Relaxed surfaces of La3ZnO6 (Cmc21)

Miller indices refer to the conventional cell with roughly a = 9.5 Å, b = 11.9 Å, c = 5.7 Å. A slab's termination, or an adsorbate's site, needn't be the most stable one. Unless it was free, the lattice is the bulk crystal's, which may come from another functional.

A (221) slab (24 La, 48 O and 8 Zn atoms, net moment 5.9 μB), relaxed in r2SCAN with the first 32 atoms held:
80
Lattice="7.5608 0 0 1.5743 13.5885 0 0 0 27.8624" pbc="T T F"
O 5.802 12.067 11.819
O 8.301 8.178 11.885
O 2.832 11.569 12.099
O 0.317 1.221 12.341
Zn 6.345 2.439 12.345
O 2.409 4.425 12.434
La 6.312 9.379 12.47
La 8.34 12.664 12.643
O 4.907 1.168 12.909
La 8.167 5.985 12.888
La 2.37 2.164 13.118
La 2.542 9.229 13.124
Zn 4.364 12.07 13.209
O 6.493 4.089 13.274
La 4.398 5.449 13.292
O 6.02 7.252 13.518
O 8.085 10.474 13.582
O 2.625 6.911 13.838
O 4.689 10.321 14.024
O 2.642 0.002 14.338
O 4.228 3.26 14.921
O 8.301 12.96 14.987
O 1.258 2.763 15.201
O 7.877 6.003 15.443
Zn 6.345 7.221 15.447
O 2.409 9.207 15.536
La 4.737 0.573 15.572
La 6.765 3.857 15.746
O 4.907 5.95 16.011
La 8.167 10.767 15.99
La 0.968 0.422 16.226
La 2.37 6.946 16.22
O 4.248 3.465 7.763
O 4.351 2.24 7.853
O 0.781 3.332 8.883
O 6.15 7.156 9.101
O 2.815 6.751 9.183
O 1.856 10.12 9.207
La 6.453 4.518 9.435
O 4.077 13.197 9.425
La 0.978 7.943 9.599
Zn 8.029 11.271 9.626
La 0.731 1.197 9.838
La 2.529 4.484 10.053
Zn 4.445 7.257 10.1
O 6.403 10.444 10.131
La 3.904 10.991 10.065
O 8.151 13.07 10.094
La 4.395 0.571 10.43
O 6.004 2.446 10.371
O 8.082 5.646 10.506
O 2.696 2.135 10.756
O 4.743 5.447 10.879
O 4.15 8.824 11.236
Zn 2.801 3.347 16.265
La 4.435 10.215 16.296
O 6.633 8.885 16.466
O 6.042 12.004 16.738
O 6.523 1.637 16.806
O 2.611 11.685 17.017
O 3.038 1.53 17.11
O 2.516 4.801 17.583
O 4.323 7.736 17.716
O 6.758 4.235 18.048
La 4.774 5.318 18.514
Zn 6.576 12.342 18.549
O 1.428 7.683 18.654
La 6.608 8.639 18.768
O 7.809 10.839 18.808
O 0.862 0.32 18.883
Zn 3.003 8.59 18.857
La 6.556 2.012 19.149
O 4.08 10.057 19.15
La 2.358 11.713 19.236
La 0.823 5.23 19.261
La 2.874 1.771 19.379
O 4.814 0.282 19.545
O 4.567 3.299 19.622
O 6.441 6.583 19.634
O 0.969 3.106 20.033

A (041) slab (24 La, 48 O and 8 Zn atoms, net moment 3.8 μB), relaxed in r2SCAN with the first 34 atoms held:
80
Lattice="9.5146 0 0 -4.7573 12.8255 0 0 0 27.1701" pbc="T T F"
O 0 11.973 11.36
O 3.281 5.182 11.515
O 6.233 5.182 11.515
O -3.259 11.502 11.452
O 3.259 11.502 11.452
La 4.757 9.717 12.089
La 2.876 2.922 12.329
La 6.639 2.922 12.329
Zn 4.757 5.737 12.674
Zn 0 8.866 12.823
O 1.498 1.082 13.004
O 8.017 1.082 13.004
O -1.476 7.601 13.043
O 1.476 7.601 13.043
La -1.882 12.019 13.342
La 1.882 12.019 13.342
O 4.757 1.281 13.442
O 4.757 7.503 13.371
La 0 5.633 13.792
O 0 10.459 13.857
O 4.757 4.214 13.971
O 1.498 3.743 14.063
O 8.017 3.743 14.063
O -3.281 10.249 14.127
O 3.281 10.249 14.127
La 0 1.958 14.701
La -2.876 7.989 14.941
La 2.876 7.989 14.941
Zn 4.757 10.803 15.286
Zn 4.757 1.107 15.434
O -1.498 6.149 15.616
O 1.498 6.149 15.616
O -1.476 12.667 15.655
O 1.476 12.667 15.655
O 4.108 10.803 8.164
O 5.406 10.803 8.164
La 4.757 8.138 8.598
O 0 11.097 8.581
O 3.34 6.379 8.886
O 6.175 6.379 8.886
La 4.757 4.743 9.577
La -1.709 10.6 9.865
La 1.709 10.6 9.865
O -3.272 8.837 10.264
O 3.272 8.837 10.264
Zn 0 3.74 10.547
O 1.448 2.545 10.554
O 8.067 2.545 10.554
O 4.757 2.552 10.596
O 0 8.984 10.687
Zn 4.757 0.811 10.817
La -1.941 6.929 10.785
La 1.941 6.929 10.785
O 0 5.526 11.092
La 0 0.648 11.223
La 3 4.196 15.802
La 6.515 4.196 15.802
O 4.757 12.638 15.965
O 4.757 5.924 16.307
O 4.757 2.711 16.411
O 4.757 8.899 16.478
La 0 10.828 16.53
O 1.555 2.638 16.794
O 7.959 2.638 16.794
O -1.518 8.765 16.816
O 1.518 8.765 16.816
La 0 7.087 17.189
La 1.802 0.196 17.544
La 7.712 0.196 17.544
Zn 4.757 7.074 17.661
Zn 0 2.695 17.833
O -1.649 11.301 18.211
O 1.649 11.301 18.211
O 4.757 11.011 18.403
La -2.985 9.54 18.543
La 2.985 9.54 18.543
O 0 1.13 18.825
O 4.757 7.998 19.196
O -0.653 7.952 19.616
O 0.653 7.952 19.616

A (111) slab (18 La, 36 O and 6 Zn atoms, net moment 3.9 μB), relaxed in r2SCAN with the first 23 atoms held:
60
Lattice="7.5608 0 0 1.5743 9.3369 0 0 0 28.8712" pbc="T T F"
O 3.115 1.348 12.022
Zn 6.345 7.289 12.335
O 4.907 5.903 12.444
La 2.37 6.773 12.972
O 2.409 9.133 13.078
O 2.642 4.328 13.404
O 6.726 3.518 13.807
O 6.493 8.537 13.758
La 6.593 1.116 14.024
La 2.823 0.476 14.227
La 4.737 4.456 14.758
O 4.446 2.102 15.04
O 4.228 7.208 15.037
O 1.258 6.645 15.136
O 1.05 1.674 15.229
La 0.968 4.097 15.325
La 6.765 7.497 16.013
O 6.51 5.12 16.171
Zn 2.79 6.749 16.349
O 6.303 0.285 16.44
O 3.115 4.828 16.537
Zn 4.771 1.431 16.849
O 3.333 0.046 16.959
O 4.743 2.43 8.016
Zn 5.803 3.749 8.424
O 2.602 5.506 8.548
La 2.562 3.284 8.647
O 2.483 1.105 8.992
O 6.624 5.169 9.085
O 8.326 9.207 9.367
La 8.27 6.955 9.539
La 4.445 6.224 10.006
La 4.801 0.894 10.118
O 4.286 3.763 10.442
O 6.028 7.894 10.423
O 1.277 3.219 10.605
O 2.699 7.497 10.703
La 0.949 0.633 10.809
O 6.495 1.667 11.612
La 6.822 4.018 11.557
Zn 2.898 3.268 11.842
O 7.918 6.191 11.814
La 0.774 0.866 17.384
O 0.84 3.257 17.57
O 2.556 7.778 17.964
O 4.992 2.73 18.29
O 6.61 6.94 18.34
La 6.681 4.572 18.452
La 2.739 3.912 18.715
La 4.768 8.131 19.191
O 7.263 1.248 19.685
O 1.04 5.229 19.657
O 2.822 1.564 19.75
La 8.55 7.536 19.798
O 4.485 5.482 19.876
La 5.143 1.665 20.379
O 6.601 8.822 20.471
Zn 1.302 0.815 20.568
O 4.662 4.374 20.596
O 2.996 8.297 20.797

A (010) slab (12 La, 24 O and 4 Zn atoms, net moment 1.9 μB), relaxed in r2SCAN with the first 14 atoms held:
40
Lattice="5.7 0 0 0 9.5146 0 0 0 27.3932" pbc="T T F"
La 2.845 4.757 12.129
La 5.465 1.882 12.188
La 5.465 7.633 12.188
Zn 2.425 0 13.171
O 4.314 0 13.361
O 4.251 3.281 13.697
O 4.251 6.233 13.697
O 1.401 1.476 13.947
O 1.401 8.039 13.947
O 1.464 4.757 14.283
Zn 5.275 4.757 14.473
La 5.695 0 15.515
La 2.615 2.876 15.456
La 2.615 6.639 15.456
O 2.018 5.792 8.086
O 2.724 4.746 8.3
O 5.015 2.573 8.373
O 1.66 0.211 8.521
Zn 5.659 0.842 8.855
La 2.911 2.076 9.317
La 5.608 4.654 9.615
La 2.565 7.984 9.842
O 4.305 0.224 10.096
O 4.137 6.323 10.611
O 1.332 3.235 10.801
O 4.168 3.365 10.869
O 1.268 6.279 10.9
O 1.479 9.34 11.43
O 4.227 4.669 16.389
O 4.166 8.008 16.608
O 4.182 1.555 16.763
O 1.32 1.624 17.037
O 1.335 8.079 17.028
O 1.416 4.937 17.442
La 5.504 3.2 17.792
La 2.925 9.487 18.009
Zn 2.961 4.844 18.302
La 5.417 6.902 18.273
O 4.451 4.776 19.258
O 4.378 8.466 19.355

A (151) slab (30 La, 60 O and 10 Zn atoms, net moment 4 μB), relaxed in r2SCAN with the first 45 atoms held:
100
Lattice="11.0913 0 0 -1.7776 13.5634 0 0 0 28.5298" pbc="T T F"
La 0.27 6.005 11.842
O 7.409 9.158 12.057
O 4.711 10.883 12.236
La 9.598 0.928 12.296
O 6.168 4.297 12.314
O -0.834 10.775 12.461
Zn -0.094 12.586 12.471
O 10.235 3.645 12.64
La 5.548 2.003 12.748
O 8.771 6.227 12.912
O 7.244 12.251 12.893
O 2.133 4.993 12.957
La 1.735 2.671 13.134
La 5.204 8.669 13.123
O 1.698 12.142 13.119
O 0.712 0.402 13.344
O 4.703 6.38 13.624
Zn 5.451 12.022 13.644
La 1.154 9.692 13.68
O 0.669 7.316 13.766
La 8.432 10.412 13.96
O 6.258 0.002 14.176
O 3.56 1.727 14.354
La 6.669 5.335 14.415
O 3.239 8.704 14.433
O 9.105 1.618 14.58
Zn 9.845 3.43 14.59
O 7.306 8.052 14.758
La 2.619 6.409 14.866
O 6.092 3.094 15.011
O 5.841 10.634 15.03
O -0.796 9.399 15.076
O 0.546 2.986 15.237
La 2.275 13.076 15.241
La 9.897 7.078 15.253
O 8.874 4.809 15.463
O 1.774 10.787 15.743
La 0.003 0.536 15.799
Zn 4.3 2.866 15.763
O 8.831 11.723 15.884
La 7.28 1.255 16.079
O 3.328 4.409 16.294
O 0.63 6.134 16.473
La 3.739 9.742 16.533
O 0.309 13.111 16.552
O 5.091 1.639 7.939
O 1.119 1.889 8.414
O 5.34 2.724 8.684
La -1.579 13.292 9.122
O 0.805 12.16 9.315
La 7.035 0.732 9.475
O 8.862 11.131 9.485
Zn 0.151 2.982 9.556
O 4.936 12.112 9.641
La 3.2 1.623 9.713
O 10.205 4.378 9.93
O 7.443 13.52 10.049
La -0.46 9.905 10.3
O 2.079 6.393 10.517
O 0.396 12.998 10.474
O 5.089 0.608 10.74
Zn 2.773 8.128 10.724
La 6.775 11.165 10.7
O -0.991 7.812 10.782
O 0.634 1.625 10.878
O 4.57 7.742 11.099
O 1.789 9.669 11.149
La 2.979 11.8 11.061
O 7.665 2.013 11.36
La 8.394 4.286 11.415
O 3.545 2.932 11.466
La 4.04 5.409 11.578
Zn 8.558 7.752 11.869
O 6.059 5.993 16.719
Zn 6.94 7.83 16.694
La -0.358 10.929 16.884
O 4.733 1.148 16.996
La 6.793 11.376 17.115
O 4.419 12.034 17.22
O 9.063 0.145 17.256
O 8.684 7.251 17.274
La 0.988 3.837 17.354
O 5.89 9.208 17.42
Zn 1.432 7.21 17.624
O 0.633 1.599 17.908
La 8.108 4.939 17.855
O 3.04 7.819 17.898
O 7.538 2.495 18.096
La 4.399 5.377 18.193
Zn 3.747 13.2 18.405
La 2.88 1.166 18.503
O 10.074 3.919 18.545
O 8.915 10.933 18.724
O 2.992 3.374 18.819
La 9.544 1.709 19.084
O -1.337 11.9 19.073
O 6.158 4.694 19.336
O 4.805 0.506 19.799
La 6.218 2.473 20.07
O 8.091 1.806 20.779
